Relaxed structures: Pnnm FeP2(010) on Cmce BaSiN2(010)

6 cells of FeP2(010) on 2 of BaSiN2(010), with [001] along [100]; the film is strained by +3.3% and +2.7% in the plane and −0.9% along its normal. The learned potential PET-MAD placed the film on the substrate, for up to three pairs of terminations. DFT then relaxed up to 6 Å on each side of the interface, with the rest of the substrate held and the rest of the film rigid, and the same atoms of each slab alone.

The interface (32 Ba, 48 Fe, 64 N, 96 P and 32 Si atoms), relaxed in r2SCAN+rVV10:
272
Lattice="5.5994 0 0 0 15.1482 0 0 0 57.6" pbc="T T F"
Ba 2.805 0.371 6.514
Ba 0.004 3.434 6.507
Ba 2.805 7.945 6.514
Ba 0.004 11.008 6.507
N 0 0.67 7.222
N 2.801 3.132 7.223
N 0 8.244 7.222
N 2.801 10.707 7.223
N 1.401 5.685 7.309
N 4.201 5.689 7.306
N 1.401 13.259 7.309
N 4.201 13.263 7.306
Si 2.802 4.818 7.788
Si 0.002 6.558 7.787
Si 2.802 12.392 7.788
Si 0.002 14.132 7.787
Si 0.003 1.087 8.948
Si 2.803 2.716 8.95
Si 0.003 8.661 8.948
Si 2.803 10.29 8.95
N 1.403 1.901 9.511
N 4.201 1.9 9.513
N 2.803 4.391 9.521
N 0.002 6.987 9.518
N 1.403 9.476 9.511
N 4.201 9.474 9.513
N 2.803 11.966 9.521
N 0.002 14.561 9.518
Ba 0.001 4.317 10.244
Ba 2.803 7.06 10.241
Ba 0.001 11.891 10.244
Ba 2.803 14.634 10.241
Ba 0 0.492 12.19
Ba 2.8 3.295 12.19
Ba 0 8.066 12.19
Ba 2.8 10.869 12.19
N 2.8 0.611 12.906
N 0 3.176 12.906
N 2.8 8.185 12.906
N 0 10.75 12.906
N 1.4 5.681 12.955
N 4.2 5.681 12.955
N 1.4 13.255 12.955
N 4.2 13.255 12.955
Si 0 4.85 13.5
Si 2.8 6.511 13.5
Si 0 12.424 13.5
Si 2.8 14.085 13.5
Si 2.8 1.063 14.621
Si 0 2.724 14.621
Si 2.8 8.637 14.621
Si 0 10.298 14.621
N 1.4 1.894 15.166
N 4.2 1.894 15.166
N 0 4.398 15.216
N 2.8 6.963 15.216
N 1.4 9.468 15.166
N 4.2 9.468 15.166
N 0 11.972 15.216
N 2.8 14.537 15.216
Ba 2.8 4.279 15.931
Ba 0 7.082 15.931
Ba 2.8 11.853 15.931
Ba 0 14.656 15.931
Ba 2.8 0.492 17.875
Ba 0 3.295 17.875
Ba 2.8 8.066 17.875
Ba 0 10.869 17.875
N 0 0.611 18.591
N 2.8 3.176 18.591
N 1.4 5.681 18.641
N 4.2 5.681 18.641
N 0 8.185 18.591
N 2.8 10.75 18.591
N 1.4 13.255 18.641
N 4.2 13.255 18.641
Si 2.8 4.85 19.186
Si 0 6.511 19.186
Si 2.8 12.424 19.186
Si 0 14.085 19.186
Si 0 1.063 20.306
Si 2.8 2.724 20.306
Si 0 8.637 20.306
Si 2.8 10.298 20.306
N 1.4 1.894 20.851
N 4.2 1.894 20.851
N 2.8 4.398 20.901
N 0 6.963 20.901
N 1.4 9.468 20.851
N 4.2 9.468 20.851
N 2.8 11.972 20.901
N 0 14.537 20.901
Ba 0 4.279 21.617
Ba 2.8 7.082 21.617
Ba 0 11.853 21.617
Ba 2.8 14.656 21.617
Ba 5.596 0.542 23.591
Ba 2.796 3.264 23.592
Ba 5.595 8.118 23.575
Ba 2.795 10.841 23.58
N 1.393 5.682 24.233
N 4.199 5.689 24.235
N 2.792 8.143 24.222
N 5.591 10.815 24.231
N 2.792 0.596 24.264
N 5.591 3.222 24.252
N 1.399 13.273 24.26
N 4.191 13.279 24.258
Si 5.594 4.894 24.832
Si 2.793 6.471 24.824
Si 5.593 12.486 24.845
Si 2.794 14.074 24.854
Si 2.789 1.037 26.005
Si 5.589 2.8 25.994
Si 2.788 8.581 25.96
Si 5.588 10.364 25.969
N 1.386 9.466 26.348
N 4.187 9.472 26.348
N 1.387 1.92 26.408
N 4.184 1.929 26.408
N 5.593 4.472 26.548
N 2.79 6.911 26.522
N 5.59 12.031 26.537
N 2.793 14.515 26.565
Ba 5.586 7.176 27.334
Ba 2.786 11.743 27.316
Ba 2.786 4.202 27.501
Ba 5.586 14.853 27.483
P 1.349 1.289 30.282
P 4.189 1.289 30.28
P 1.393 6.324 30.296
P 4.146 6.324 30.295
P 1.367 11.395 30.319
P 4.172 11.394 30.322
Fe 2.769 2.817 31.15
Fe 5.568 2.852 31.164
Fe 2.769 7.894 31.162
Fe 5.569 7.876 31.159
Fe 2.769 12.947 31.178
Fe 5.569 12.931 31.17
P 1.377 4.541 31.734
P 4.16 4.542 31.733
P 1.365 9.593 31.739
P 4.172 9.592 31.74
P 1.365 14.653 31.734
P 4.173 14.653 31.733
P 2.768 2.009 33.133
P 5.568 2.018 33.135
P 2.768 7.064 33.138
P 5.568 7.057 33.135
P 2.768 12.113 33.142
P 5.568 12.111 33.143
Fe 1.367 0.372 33.833
Fe 4.17 0.372 33.832
Fe 1.371 5.418 33.831
Fe 4.166 5.418 33.831
Fe 1.368 10.466 33.835
Fe 4.169 10.466 33.835
P 2.768 3.773 34.561
P 5.568 3.776 34.564
P 2.768 8.824 34.565
P 5.568 8.822 34.562
P 2.768 13.876 34.565
P 5.568 13.875 34.564
P 1.369 1.231 35.909
P 4.168 1.231 35.909
P 1.369 6.28 35.909
P 4.168 6.28 35.909
P 1.369 11.329 35.909
P 4.168 11.329 35.909
Fe 2.768 2.877 36.628
Fe 5.568 2.877 36.628
Fe 2.768 7.927 36.628
Fe 5.568 7.927 36.628
Fe 2.768 12.976 36.628
Fe 5.568 12.976 36.628
P 1.37 4.527 37.348
P 4.17 4.527 37.348
P 1.37 9.577 37.348
P 4.17 9.577 37.348
P 1.37 14.626 37.348
P 4.17 14.626 37.348
P 2.77 2.002 38.691
P 5.57 2.002 38.691
P 2.77 7.051 38.691
P 5.57 7.051 38.691
P 2.77 12.1 38.691
P 5.57 12.1 38.691
Fe 1.371 0.355 39.413
Fe 4.171 0.355 39.413
Fe 1.371 5.405 39.413
Fe 4.171 5.405 39.413
Fe 1.371 10.454 39.413
Fe 4.171 10.454 39.413
P 2.769 3.754 40.13
P 5.569 3.754 40.13
P 2.769 8.804 40.13
P 5.569 8.804 40.13
P 2.769 13.853 40.13
P 5.569 13.853 40.13
P 1.369 1.231 41.48
P 4.168 1.231 41.48
P 1.369 6.28 41.48
P 4.168 6.28 41.48
P 1.369 11.329 41.48
P 4.168 11.329 41.48
Fe 2.768 2.877 42.198
Fe 5.568 2.877 42.198
Fe 2.768 7.927 42.198
Fe 5.568 7.927 42.198
Fe 2.768 12.976 42.198
Fe 5.568 12.976 42.198
P 1.37 4.527 42.918
P 4.17 4.527 42.918
P 1.37 9.577 42.918
P 4.17 9.577 42.918
P 1.37 14.626 42.918
P 4.17 14.626 42.918
P 2.77 2.002 44.261
P 5.57 2.002 44.261
P 2.77 7.051 44.261
P 5.57 7.051 44.261
P 2.77 12.1 44.261
P 5.57 12.1 44.261
Fe 1.371 0.355 44.983
Fe 4.171 0.355 44.983
Fe 1.371 5.405 44.983
Fe 4.171 5.405 44.983
Fe 1.371 10.454 44.983
Fe 4.171 10.454 44.983
P 2.769 3.754 45.701
P 5.569 3.754 45.701
P 2.769 8.804 45.701
P 5.569 8.804 45.701
P 2.769 13.853 45.701
P 5.569 13.853 45.701
P 1.369 1.245 47.033
P 4.169 1.245 47.033
P 1.369 6.294 47.033
P 4.169 6.294 47.033
P 1.369 11.344 47.033
P 4.169 11.344 47.033
Fe 2.768 2.878 47.752
Fe 5.567 2.878 47.752
Fe 2.768 7.927 47.752
Fe 5.567 7.927 47.752
Fe 2.768 12.977 47.752
Fe 5.567 12.977 47.752
P 1.368 4.522 48.434
P 4.168 4.522 48.434
P 1.368 9.571 48.434
P 4.168 9.571 48.434
P 1.368 14.62 48.434
P 4.168 14.62 48.434
P 2.767 1.937 49.825
P 5.567 1.937 49.825
P 2.767 6.987 49.825
P 5.567 6.987 49.825
P 2.767 12.036 49.825
P 5.567 12.036 49.825
Fe 1.37 0.264 50.418
Fe 4.17 0.264 50.418
Fe 1.37 5.313 50.418
Fe 4.17 5.313 50.418
Fe 1.37 10.363 50.418
Fe 4.17 10.363 50.418
P 2.763 3.76 51.148
P 5.563 3.76 51.148
P 2.763 8.809 51.148
P 5.563 8.809 51.148
P 2.763 13.858 51.148
P 5.563 13.858 51.148

The strained slab of Pnnm FeP2(010) alone (48 Fe and 96 P atoms), relaxed in r2SCAN+rVV10:
144
Lattice="5.5994 0 0 0 15.1482 0 0 0 34.56" pbc="T T F"
P 1.364 1.333 6.777
P 4.164 1.333 6.776
P 1.365 6.382 6.776
P 4.165 6.383 6.776
P 1.366 11.432 6.776
P 4.166 11.432 6.777
Fe 2.764 2.885 7.642
Fe 5.564 2.885 7.642
Fe 2.765 7.934 7.642
Fe 5.565 7.934 7.642
Fe 2.766 12.983 7.642
Fe 5.566 12.983 7.642
P 1.365 4.609 8.198
P 4.164 4.609 8.198
P 1.365 9.659 8.198
P 4.165 9.658 8.198
P 1.366 14.708 8.198
P 4.166 14.708 8.198
P 2.764 2.059 9.603
P 5.564 2.059 9.603
P 2.765 7.109 9.603
P 5.564 7.109 9.603
P 2.766 12.158 9.603
P 5.566 12.158 9.603
Fe 1.365 0.415 10.312
Fe 4.164 0.415 10.312
Fe 1.365 5.464 10.312
Fe 4.164 5.464 10.312
Fe 1.366 10.513 10.312
Fe 4.166 10.514 10.312
P 2.764 3.821 11.033
P 5.564 3.821 11.033
P 2.766 8.87 11.033
P 5.566 8.87 11.033
P 2.764 13.92 11.033
P 5.564 13.92 11.033
P 1.365 1.275 12.384
P 4.165 1.275 12.384
P 1.365 6.324 12.384
P 4.165 6.324 12.384
P 1.365 11.374 12.384
P 4.165 11.374 12.384
Fe 2.765 2.922 13.103
Fe 5.564 2.922 13.103
Fe 2.765 7.971 13.103
Fe 5.564 7.971 13.103
Fe 2.765 13.02 13.103
Fe 5.564 13.02 13.103
P 1.367 4.572 13.823
P 4.167 4.572 13.823
P 1.367 9.621 13.823
P 4.167 9.621 13.823
P 1.367 14.671 13.823
P 4.167 14.671 13.823
P 2.767 2.046 15.166
P 5.566 2.046 15.166
P 2.767 7.095 15.166
P 5.566 7.095 15.166
P 2.767 12.145 15.166
P 5.566 12.145 15.166
Fe 1.368 0.399 15.888
Fe 4.168 0.399 15.888
Fe 1.368 5.449 15.888
Fe 4.168 5.449 15.888
Fe 1.368 10.498 15.888
Fe 4.168 10.498 15.888
P 2.766 3.799 16.605
P 5.565 3.799 16.605
P 2.766 8.848 16.605
P 5.565 8.848 16.605
P 2.766 13.897 16.605
P 5.565 13.897 16.605
P 1.365 1.275 17.955
P 4.165 1.275 17.955
P 1.365 6.324 17.955
P 4.165 6.324 17.955
P 1.365 11.374 17.955
P 4.165 11.374 17.955
Fe 2.765 2.922 18.673
Fe 5.564 2.922 18.673
Fe 2.765 7.971 18.673
Fe 5.564 7.971 18.673
Fe 2.765 13.02 18.673
Fe 5.564 13.02 18.673
P 1.367 4.572 19.393
P 4.167 4.572 19.393
P 1.367 9.621 19.393
P 4.167 9.621 19.393
P 1.367 14.671 19.393
P 4.167 14.671 19.393
P 2.767 2.046 20.736
P 5.566 2.046 20.736
P 2.767 7.095 20.736
P 5.566 7.095 20.736
P 2.767 12.145 20.736
P 5.566 12.145 20.736
Fe 1.368 0.399 21.458
Fe 4.168 0.399 21.458
Fe 1.368 5.449 21.458
Fe 4.168 5.449 21.458
Fe 1.368 10.498 21.458
Fe 4.168 10.498 21.458
P 2.766 3.799 22.175
P 5.565 3.799 22.175
P 2.766 8.848 22.175
P 5.565 8.848 22.175
P 2.766 13.897 22.175
P 5.565 13.897 22.175
P 1.366 1.289 23.509
P 4.165 1.289 23.509
P 1.366 6.338 23.509
P 4.165 6.338 23.509
P 1.366 11.388 23.509
P 4.165 11.388 23.509
Fe 2.764 2.922 24.227
Fe 5.564 2.922 24.227
Fe 2.764 7.971 24.227
Fe 5.564 7.971 24.227
Fe 2.764 13.021 24.227
Fe 5.564 13.021 24.227
P 1.365 4.566 24.909
P 4.165 4.566 24.909
P 1.365 9.615 24.909
P 4.165 9.615 24.909
P 1.365 14.665 24.909
P 4.165 14.665 24.909
P 2.764 1.981 26.3
P 5.564 1.981 26.3
P 2.764 7.031 26.3
P 5.564 7.031 26.3
P 2.764 12.08 26.3
P 5.564 12.08 26.3
Fe 1.367 0.308 26.892
Fe 4.167 0.308 26.892
Fe 1.367 5.358 26.892
Fe 4.167 5.358 26.892
Fe 1.367 10.407 26.892
Fe 4.167 10.407 26.892
P 2.76 3.804 27.623
P 5.559 3.804 27.623
P 2.76 8.853 27.623
P 5.559 8.853 27.623
P 2.76 13.903 27.623
P 5.559 13.903 27.623
